Relaxed point defects in B2Be2O5 (P21)

Each is one defect in a periodic cell, named by the atoms that it adds and removes. Nearby atoms may have rearranged, and its site needn't be the most stable one. Unless it was free, the lattice is the bulk crystal's, which may come from another functional.

B in place of one O atom (B25Be24O59, charge -2, atomic moments summing to 0.6 μB), loosely relaxed in r2SCAN:
108
Lattice="-6.8623 0 6.4974 -6.9076 0 -6.5381 4.59 -8.5316 0.0136" pbc="T T T"
O -3.302 -6.931 -5.352
Be -3.047 -8.499 -5.317
O -6.085 -0.401 -5.342
B -0.801 -8.517 -4.009
Be -3.818 -2.155 -3.98
Be -8.439 -2.133 -3.988
Be -3.842 -6.419 -3.944
O -3.972 -4.775 -3.889
B -5.384 -4.273 -3.939
O -3.937 -0.554 -3.921
O -8.569 -0.499 -3.899
B -0.826 -6.908 -3.823
O -5.338 -7.07 -3.674
O -5.308 -2.823 -3.656
O -6.191 -4.941 -2.92
O -6.196 -0.707 -2.95
O -1.619 -4.908 -2.819
O -7.531 -2.647 -2.669
Be 1.502 -8.524 -2.573
O -3.068 -6.889 -2.552
B -6.11 -6.404 -2.634
Be -7.647 -4.275 -2.574
Be -3.01 -4.228 -2.553
O -2.949 -2.599 -2.643
B -6.104 -2.131 -2.64
Be -3.031 -8.525 -2.547
B -1.595 -6.396 -2.522
O -5.457 -6.652 -1.34
Be 0.698 -6.35 -1.26
O -10.022 -2.405 -1.333
O -5.451 -2.389 -1.32
O -0.853 -2.376 -1.271
Be -3.847 -2.075 -1.267
O -0.886 -6.669 -1.212
Be -8.433 -6.364 -1.241
Be -3.869 -6.335 -1.216
O -8.208 -4.796 -1.209
O -3.644 -4.754 -1.164
O 0.948 -4.78 -1.176
Be -8.431 -2.092 -1.243
O -8.212 -0.523 -1.177
O -3.654 -0.499 -1.185
O -7.486 -7.068 -0.17
O -12.088 -2.779 -0.193
O -7.505 -2.79 -0.154
O -2.93 -7.024 -0.098
O 1.666 -7.026 -0.149
O -2.92 -2.748 -0.144
B -12.185 -0.026 -0.053
B -3.004 -8.509 0.024
B 1.576 -8.505 0
B -6.166 -6.402 -0.045
B -1.607 -6.375 0.026
B 2.982 -6.386 0.006
B -7.594 -4.282 0.002
B 1.588 -4.254 -0.002
B -3.013 -4.226 0.011
B -10.77 -2.132 -0.048
B -6.187 -2.116 -0.026
B -1.593 -2.107 -0.023
O -10.871 -4.91 0.108
O -6.271 -4.915 0.116
O -10.85 -0.654 0.082
O -6.275 -0.626 0.125
O -1.702 -0.626 0.131
O -1.699 -4.885 0.157
O -5.428 -6.924 1.056
O -10.138 -2.675 1.12
O -5.541 -2.625 1.137
Be -5.332 -8.504 1.215
Be -0.756 -8.477 1.243
O -0.962 -6.898 1.2
O -8.354 -4.63 1.227
Be -9.904 -4.237 1.212
Be -5.365 -4.197 1.242
Be -0.748 -4.206 1.226
O -0.974 -2.642 1.173
O -3.747 -4.509 1.298
O 0.845 -4.524 1.288
O -8.323 -0.273 1.293
O -3.748 -0.257 1.278
Be -5.986 -6.378 2.439
B -7.683 -5.226 2.449
Be -6.196 -2.147 2.522
B -3.08 -8.52 2.617
Be -1.538 -6.397 2.562
O -6.152 -4.753 2.589
O -1.657 -4.758 2.646
B -3.083 -4.263 2.601
O -6.228 -0.449 2.621
B -3.078 -0.004 2.583
O -2.992 -7.037 2.876
O -2.991 -2.797 2.875
O -7.584 -2.593 2.859
O -3.853 -4.922 3.647
O -3.862 -0.672 3.616
O -8.463 -0.575 3.667
O -5.191 -6.887 3.851
O -0.621 -6.894 3.872
B -3.783 -6.392 3.916
Be -5.378 -4.264 3.919
O -5.196 -2.628 3.855
B -8.332 -2.085 3.855
B -3.794 -2.142 3.903
Be -5.327 -0.009 3.924
O -3.121 -6.662 5.227
Be -6.131 -2.095 5.24
O -5.888 -0.525 5.283

B in place of one O atom (B25Be24O59, charge -4, atomic moments summing to 0.6 μB), loosely relaxed in r2SCAN:
108
Lattice="-6.8623 0 6.4974 -6.9076 0 -6.5381 4.59 -8.5316 0.0136" pbc="T T T"
O -3.284 -7.042 -5.47
O -6.091 -0.461 -5.368
Be -7.659 -0.036 -5.363
Be -2.712 -6.648 -4.103
B -0.903 -8.49 -4.031
Be -3.84 -2.146 -3.977
O -3.975 -4.625 -3.874
B -5.358 -4.268 -3.928
O -3.94 -0.55 -3.923
O -8.584 -0.506 -3.9
B -0.911 -6.915 -3.824
O -5.426 -7.107 -3.676
O -5.354 -2.782 -3.667
O -6.182 -4.94 -2.917
O -6.224 -0.705 -2.943
B -6.09 -6.422 -2.656
O -1.628 -4.889 -2.749
O -7.549 -2.641 -2.665
Be 1.475 -8.497 -2.598
Be -7.622 -4.278 -2.578
Be -3.056 -4.255 -2.565
O -2.957 -2.583 -2.634
B -6.122 -2.118 -2.646
Be -3.051 -8.5 -2.542
O -3.026 -6.906 -2.48
B -1.491 -6.376 -2.427
O -5.467 -6.653 -1.325
Be -8.44 -6.357 -1.25
Be 0.73 -6.346 -1.281
O -10.024 -2.394 -1.332
O -5.457 -2.38 -1.325
O -0.853 -2.386 -1.275
Be -3.847 -2.075 -1.286
Be -3.877 -6.333 -1.24
O -8.201 -4.786 -1.223
O 0.97 -4.779 -1.18
Be -8.437 -2.082 -1.245
O -8.227 -0.517 -1.165
O -3.674 -0.498 -1.2
O -0.843 -6.669 -1.14
O -3.67 -4.754 -1.14
O -7.508 -7.07 -0.17
O 1.655 -7.041 -0.157
O -12.087 -2.779 -0.198
O -7.502 -2.767 -0.164
O -2.926 -2.757 -0.155
O -2.931 -7.013 -0.073
B -12.197 -0.026 -0.061
B -3.019 -8.497 0.033
B 1.549 -8.515 -0.006
B -6.181 -6.393 -0.028
B 2.974 -6.415 -0.004
B -7.604 -4.261 0.001
B 1.586 -4.268 0.005
B -3.011 -4.235 0.014
B -10.776 -2.115 -0.046
B -6.183 -2.109 -0.028
B -1.61 -2.122 -0.036
B -1.602 -6.373 0.062
O -10.884 -4.937 0.123
O -6.296 -4.907 0.138
O -1.733 -0.66 0.109
O -10.857 -0.636 0.072
O -6.286 -0.616 0.128
O -1.686 -4.884 0.154
O -5.48 -6.908 1.088
O -10.157 -2.642 1.114
O -5.528 -2.615 1.124
O -0.971 -6.9 1.235
O -8.432 -4.544 1.162
Be -0.739 -4.205 1.233
O -0.991 -2.644 1.171
Be -5.374 -8.475 1.251
Be -0.764 -8.482 1.258
O -3.701 -4.508 1.3
O 0.841 -4.516 1.286
Be -9.981 -4.229 1.251
Be -5.338 -4.207 1.278
O -8.34 -0.262 1.296
O -3.768 -0.272 1.262
B -8.237 -5.431 2.318
Be -6.13 -6.231 2.459
Be -6.197 -2.204 2.526
B -3.09 -8.518 2.619
B 1.497 -8.492 2.606
Be -1.536 -6.397 2.591
O -5.887 -4.71 2.604
O -1.623 -4.749 2.634
B -3.059 -4.268 2.61
Be -1.551 -2.124 2.552
O -6.238 -0.454 2.622
O -7.6 -2.582 2.849
O -2.997 -7.036 2.865
O -2.995 -2.795 2.874
O -3.88 -0.679 3.616
O -3.746 -4.914 3.703
O -8.471 -0.567 3.673
B -8.347 -2.089 3.847
O -5.182 -6.869 3.865
O -0.657 -6.889 3.897
B -3.778 -6.387 3.914
Be -5.306 -4.269 3.915
O -5.19 -2.617 3.873
B -3.798 -2.128 3.901
Be -5.338 -0.005 3.922
O -3.122 -6.675 5.213
Be -6.128 -2.108 5.229
O -5.899 -0.532 5.276

B in place of one Be atom (B49Be47O120, charge +1), relaxed in r2SCAN:
216
Lattice="6.8623 -8.5316 -6.4974 6.8623 8.5316 -6.4974 6.9076 -8.5316 6.5381" pbc="T T T"
Be 12.973 0.04 -11.774
Be 12.198 -2.153 -10.455
O 12.074 -0.514 -10.357
O 10.738 -2.818 -10.115
O 15.345 -2.812 -10.109
O 10.732 1.444 -10.12
O 13.125 -2.639 -9.135
B 14.544 -2.154 -9.08
B 9.94 -2.15 -9.091
B 9.938 2.112 -9.092
Be 12.991 -4.28 -9.033
Be 12.993 -0.021 -9.032
O 10.602 -6.681 -7.78
O 15.18 -6.677 -7.764
O 10.606 -2.403 -7.784
O 15.195 -2.402 -7.77
O 10.6 1.858 -7.785
Be 12.197 -6.35 -7.728
Be 16.778 -6.36 -7.689
O 12.412 -4.786 -7.653
Be 12.198 -2.091 -7.71
O 12.428 -0.524 -7.655
O 17.001 -4.79 -7.631
O 8.542 -7.035 -6.631
O 13.104 -7.049 -6.612
O 17.722 -7.041 -6.601
O 8.556 -2.792 -6.631
O 13.133 -2.78 -6.619
O 8.544 1.488 -6.635
O 8.57 5.77 -6.615
B 8.46 -8.495 -6.477
B 17.631 -8.52 -6.456
B 9.855 -6.403 -6.531
B 14.44 -6.391 -6.487
B 8.465 -4.267 -6.473
B 13.046 -4.257 -6.472
B 9.867 -2.126 -6.5
B 14.449 -2.124 -6.485
B 8.461 0.007 -6.483
B 13.052 0.008 -6.47
B 9.861 2.136 -6.502
B 8.469 4.273 -6.475
O 9.777 -0.648 -6.352
O 9.781 3.62 -6.352
O 9.789 -4.951 -6.322
O 14.358 -4.915 -6.336
Be 15.282 -8.491 -5.25
O 10.475 -7.03 -5.307
O 5.909 -6.924 -5.335
O 15.067 -6.926 -5.31
Be 6.126 -4.228 -5.275
Be 10.726 -4.22 -5.254
Be 15.305 -4.228 -5.25
O 5.907 -2.658 -5.335
O 10.497 -2.66 -5.32
O 15.083 -2.659 -5.309
Be 6.128 0.041 -5.285
Be 10.717 0.038 -5.262
O 5.907 1.612 -5.34
O 10.494 1.608 -5.322
Be 6.127 4.311 -5.278
O 5.912 5.883 -5.338
O 7.734 -8.8 -5.214
O 12.13 -8.791 -5.189
O 16.883 -8.802 -5.177
B 10.665 -8.479 -5.244
O 7.722 -4.543 -5.197
O 12.304 -4.547 -5.185
O 16.896 -4.54 -5.172
O 7.717 -0.272 -5.203
O 12.309 -0.274 -5.189
O 7.722 4.004 -5.2
Be 5.331 -6.42 -3.956
Be 5.335 -2.155 -3.958
Be 5.336 2.118 -3.962
Be 9.953 -10.716 -3.941
Be 14.502 -10.688 -3.924
O 9.877 -9.005 -3.932
B 8.372 -8.527 -3.914
B 17.553 -8.549 -3.869
Be 9.919 -6.413 -3.9
Be 14.512 -6.418 -3.927
O 5.209 -4.783 -3.858
B 8.381 -4.285 -3.888
B 12.971 -4.28 -3.877
Be 9.927 -2.151 -3.938
Be 14.512 -2.154 -3.929
O 5.21 -0.514 -3.868
B 8.38 -0.018 -3.896
B 12.968 -0.018 -3.88
Be 9.925 2.106 -3.939
O 5.212 3.756 -3.858
B 8.387 4.247 -3.894
O 14.341 -9.044 -3.84
B 12.941 -8.536 -3.833
O 9.805 -4.791 -3.84
O 14.386 -4.783 -3.828
O 9.798 -0.515 -3.843
O 9.805 3.75 -3.843
O 13.044 -11.351 -3.592
O 8.467 -7.085 -3.612
O 13.03 -7.086 -3.602
O 3.874 -2.822 -3.613
O 8.467 -2.825 -3.596
O 13.053 -2.819 -3.593
O 3.874 1.447 -3.622
O 8.461 1.447 -3.604
O 7.627 -9.213 -2.883
O 7.585 -4.955 -2.865
O 7.582 -0.686 -2.869
O 7.591 3.583 -2.866
O 12.174 -9.215 -2.825
O 16.753 -9.219 -2.847
O 16.764 -4.955 -2.837
O 12.174 -4.948 -2.849
O 12.176 -0.684 -2.85
O 10.838 -11.174 -2.613
O 15.426 -11.178 -2.602
B 12.262 -10.696 -2.551
O 6.254 -6.917 -2.633
O 10.836 -6.908 -2.608
O 15.42 -6.915 -2.605
B 7.664 -6.413 -2.573
B 12.256 -6.402 -2.558
O 6.247 -2.649 -2.628
O 10.842 -2.645 -2.61
O 15.43 -2.646 -2.595
B 3.074 -2.148 -2.6
B 7.667 -2.147 -2.577
B 12.262 -2.146 -2.564
Be 6.122 -0.018 -2.556
O 6.245 1.622 -2.63
O 10.837 1.618 -2.612
B 3.074 2.116 -2.606
B 7.666 2.116 -2.58
Be 10.714 -12.825 -2.511
Be 15.307 -12.816 -2.504
Be 15.296 -8.552 -2.5
Be 10.742 -8.535 -2.486
Be 6.12 -4.291 -2.532
Be 10.715 -4.277 -2.507
Be 15.305 -4.287 -2.503
Be 10.711 -0.021 -2.516
O 12.922 -15.206 -1.257
O 12.923 -10.945 -1.253
O 8.329 -6.671 -1.273
O 12.921 -6.666 -1.262
O 3.743 -2.387 -1.278
O 8.317 -2.383 -1.259
O 12.933 -2.39 -1.255
Be 14.503 -14.884 -1.196
Be 9.919 -10.626 -1.188
Be 14.518 -10.633 -1.178
Be 5.328 -6.363 -1.209
Be 14.513 -6.351 -1.179
Be 9.913 -6.347 -1.177
O 5.549 -4.793 -1.151
Be 5.341 -2.104 -1.233
Be 9.916 -2.087 -1.188
Be 14.529 -2.099 -1.179
O 5.532 -0.522 -1.18
O 14.75 -13.326 -1.117
O 10.137 -9.052 -1.143
O 14.733 -9.061 -1.122
O 10.139 -4.782 -1.132
O 14.737 -4.776 -1.116
O 10.134 -0.518 -1.135
O 10.862 -11.31 -0.106
O 6.272 -7.043 -0.123
O 10.862 -7.042 -0.108
O 6.254 -2.783 -0.121
O 10.865 -2.773 -0.107
B 12.177 -14.922 0.025
B 10.776 -12.792 0.045
B 12.177 -10.658 0.028
B 10.776 -8.522 0.042
B 7.585 -6.389 0.013
B 12.178 -6.385 0.025
B 6.183 -4.265 0.028
B 10.778 -4.251 0.045
B 3.039 -2.165 0.002
B 7.56 -2.127 0.017
B 12.18 -2.12 0.023
B 6.143 0.019 -0.019
O 12.095 -13.444 0.174
O 7.506 -9.176 0.16
O 12.092 -9.177 0.166
O 7.503 -4.908 0.158
O 12.094 -4.906 0.172
O 2.999 -0.589 0.203
O 7.423 -0.645 0.196
O 12.089 -0.641 0.172
Be 8.443 -8.491 1.248
O 8.223 -6.92 1.189
Be 3.862 -4.254 1.243
Be 8.442 -4.22 1.248
O 3.66 -2.67 1.178
O 8.208 -2.647 1.19
O 10.034 -8.804 1.319
O 5.448 -4.547 1.314
O 10.033 -4.529 1.326
B 10.696 -12.819 2.633
B 10.701 -8.55 2.623
Be 7.647 -6.418 2.566
B 6.108 -4.29 2.622
B 10.7 -4.28 2.632
O 7.528 -9.046 2.673
O 7.528 -4.779 2.671
O 6.189 -7.085 2.905
O 9.909 -9.218 3.654
O 5.314 -4.953 3.651
O 9.908 -4.954 3.662
O 8.566 -6.914 3.897
B 5.393 -6.419 3.932
Be 8.453 -8.552 3.982
O 7.938 -9.064 5.39

Be in place of one B atom (B47Be49O120, charge -1), relaxed in r2SCAN:
216
Lattice="6.8623 -8.5316 -6.4974 6.8623 8.5316 -6.4974 6.9076 -8.5316 6.5381" pbc="T T T"
Be 12.995 0.037 -11.803
Be 12.203 -2.148 -10.442
O 12.061 -0.517 -10.356
O 10.727 -2.821 -10.121
O 15.327 -2.817 -10.089
O 10.733 1.446 -10.116
O 13.087 -2.677 -9.114
B 9.94 -2.153 -9.09
B 14.512 -2.132 -9.059
B 9.942 2.112 -9.09
Be 12.978 -4.292 -9.024
Be 13.014 -0.034 -9.017
O 10.599 -6.672 -7.787
O 15.189 -6.669 -7.77
O 10.598 -2.408 -7.781
O 10.604 1.865 -7.781
Be 12.185 -6.36 -7.7
Be 16.78 -6.356 -7.696
O 15.197 -2.436 -7.745
Be 12.193 -2.094 -7.711
O 12.41 -4.795 -7.64
O 17.005 -4.789 -7.635
O 12.386 -0.519 -7.633
O 8.536 -7.045 -6.646
O 13.131 -7.042 -6.617
O 17.714 -7.043 -6.608
O 8.542 -2.777 -6.629
O 13.127 -2.778 -6.611
O 8.543 1.488 -6.632
O 8.539 5.752 -6.644
B 13.044 -8.522 -6.459
B 17.626 -8.525 -6.457
B 9.848 -6.405 -6.495
B 14.446 -6.389 -6.486
B 8.457 -4.26 -6.477
B 13.044 -4.256 -6.466
B 9.86 -2.126 -6.501
B 14.453 -2.132 -6.488
B 8.46 0.008 -6.484
B 13.042 0.007 -6.472
B 9.86 2.144 -6.502
B 8.456 4.279 -6.483
O 9.774 -0.644 -6.351
O 9.771 3.62 -6.35
O 9.769 -4.912 -6.35
O 14.361 -4.91 -6.334
O 7.644 -8.845 -5.32
O 5.888 -6.917 -5.337
O 10.488 -6.923 -5.323
O 15.082 -6.919 -5.308
Be 6.122 -4.228 -5.269
Be 10.706 -4.229 -5.255
O 5.902 -2.656 -5.33
O 10.495 -2.653 -5.323
O 15.08 -2.656 -5.299
Be 6.124 0.04 -5.277
Be 10.715 0.043 -5.264
O 5.904 1.61 -5.335
O 10.493 1.612 -5.322
Be 6.123 4.309 -5.273
O 5.887 5.872 -5.334
O 12.314 -8.803 -5.182
O 16.887 -8.8 -5.173
Be 10.689 -8.512 -5.221
Be 15.302 -8.49 -5.245
O 7.712 -4.528 -5.193
O 12.303 -4.535 -5.183
O 16.893 -4.538 -5.175
Be 15.302 -4.224 -5.247
O 7.715 -0.271 -5.201
O 12.303 -0.267 -5.182
O 7.714 4.001 -5.199
Be 5.33 -2.152 -3.953
Be 5.33 2.112 -3.955
Be 9.938 -10.655 -3.94
Be 14.515 -10.683 -3.927
O 9.927 -9.066 -3.851
B 12.975 -8.554 -3.874
B 17.564 -8.553 -3.863
Be 8.376 -8.547 -3.916
Be 5.345 -6.428 -3.945
Be 9.896 -6.414 -3.94
Be 14.512 -6.419 -3.926
O 5.206 -4.778 -3.855
B 8.376 -4.268 -3.883
B 12.968 -4.283 -3.876
Be 9.923 -2.15 -3.943
Be 14.512 -2.152 -3.926
O 5.209 -0.512 -3.861
B 8.379 -0.014 -3.893
B 12.97 -0.017 -3.88
Be 9.92 2.117 -3.942
O 5.202 3.746 -3.858
B 8.379 4.266 -3.884
O 14.401 -9.044 -3.834
O 9.804 -4.751 -3.843
O 14.388 -4.78 -3.828
O 9.798 -0.51 -3.845
O 9.798 3.751 -3.842
O 13.059 -11.354 -3.588
O 13.058 -7.085 -3.589
O 8.467 -6.973 -3.601
O 3.872 -2.82 -3.623
O 8.458 -2.798 -3.612
O 13.05 -2.817 -3.589
O 3.87 1.446 -3.626
O 8.459 1.449 -3.609
O 7.583 -0.678 -2.863
O 7.58 3.578 -2.866
O 7.538 -9.265 -2.792
O 12.222 -9.217 -2.82
O 16.763 -9.221 -2.836
O 16.764 -4.954 -2.839
O 7.579 -4.899 -2.839
O 12.179 -4.948 -2.847
O 12.175 -0.684 -2.849
O 10.854 -11.186 -2.606
O 15.426 -11.18 -2.6
B 12.267 -10.681 -2.558
O 6.249 -6.9 -2.624
O 10.848 -6.908 -2.609
O 15.429 -6.913 -2.6
B 7.688 -6.384 -2.593
B 12.255 -6.418 -2.565
O 15.429 -2.652 -2.61
O 6.24 -2.634 -2.627
O 10.836 -2.642 -2.613
B 3.077 -2.152 -2.595
B 7.662 -2.143 -2.58
B 12.256 -2.148 -2.561
O 6.245 1.618 -2.63
O 10.836 1.618 -2.617
B 3.075 2.113 -2.594
B 7.663 2.119 -2.581
Be 10.713 -12.813 -2.518
Be 15.301 -12.819 -2.502
Be 10.72 -8.566 -2.546
Be 15.306 -8.553 -2.506
Be 6.119 -4.275 -2.524
Be 10.712 -4.286 -2.52
Be 15.304 -4.286 -2.504
Be 6.12 -0.018 -2.528
Be 10.711 -0.02 -2.517
O 12.915 -15.201 -1.256
O 8.332 -6.653 -1.26
O 12.924 -6.667 -1.255
O 3.738 -2.402 -1.291
O 8.325 -2.401 -1.273
O 12.915 -2.406 -1.255
Be 14.509 -14.892 -1.179
O 12.928 -10.946 -1.247
Be 9.917 -10.624 -1.201
Be 14.513 -10.627 -1.18
Be 5.344 -6.363 -1.225
Be 9.924 -6.367 -1.212
Be 14.512 -6.359 -1.184
Be 5.323 -2.086 -1.206
Be 9.917 -2.092 -1.2
Be 14.508 -2.086 -1.19
O 14.73 -13.319 -1.122
O 10.15 -9.056 -1.143
O 14.734 -9.056 -1.123
O 5.544 -4.784 -1.145
O 10.145 -4.79 -1.14
O 14.732 -4.791 -1.124
O 5.55 -0.518 -1.147
O 10.127 -0.521 -1.142
O 10.861 -11.307 -0.104
O 6.27 -7.042 -0.118
O 10.864 -7.043 -0.11
O 6.267 -2.774 -0.119
O 10.853 -2.779 -0.11
B 12.169 -14.92 0.029
B 10.774 -12.786 0.04
B 12.179 -10.659 0.027
B 10.778 -8.524 0.029
B 7.589 -6.389 0.006
B 12.177 -6.39 0.023
B 6.181 -4.256 0.031
B 10.773 -4.259 0.038
B 2.988 -2.114 0
B 7.583 -2.122 0.01
B 12.168 -2.121 0.028
B 1.55 -0.014 0.004
O 2.899 -0.65 0.14
O 12.089 -13.438 0.174
O 7.497 -9.181 0.157
O 12.096 -9.178 0.172
O 7.496 -4.906 0.167
O 12.091 -4.91 0.174
O 7.504 -0.642 0.157
O 12.069 -0.646 0.163
Be 8.439 -8.491 1.237
O 8.219 -6.92 1.19
Be 3.846 -4.221 1.236
Be 8.44 -4.225 1.249
O 3.624 -2.664 1.168
O 8.219 -2.655 1.188
O 10.034 -8.802 1.314
O 5.44 -4.537 1.314
O 10.03 -4.539 1.322
B 10.696 -12.817 2.631
B 10.696 -8.551 2.622
Be 7.651 -6.419 2.569
B 6.106 -4.284 2.62
B 10.693 -4.283 2.632
O 7.525 -9.045 2.655
O 7.525 -4.781 2.668
O 6.189 -7.085 2.907
O 9.905 -9.22 3.646
O 5.313 -4.954 3.647
O 9.899 -4.953 3.658
O 8.566 -6.911 3.886
B 5.394 -6.417 3.935
Be 8.448 -8.55 3.972
O 7.876 -9.061 5.315
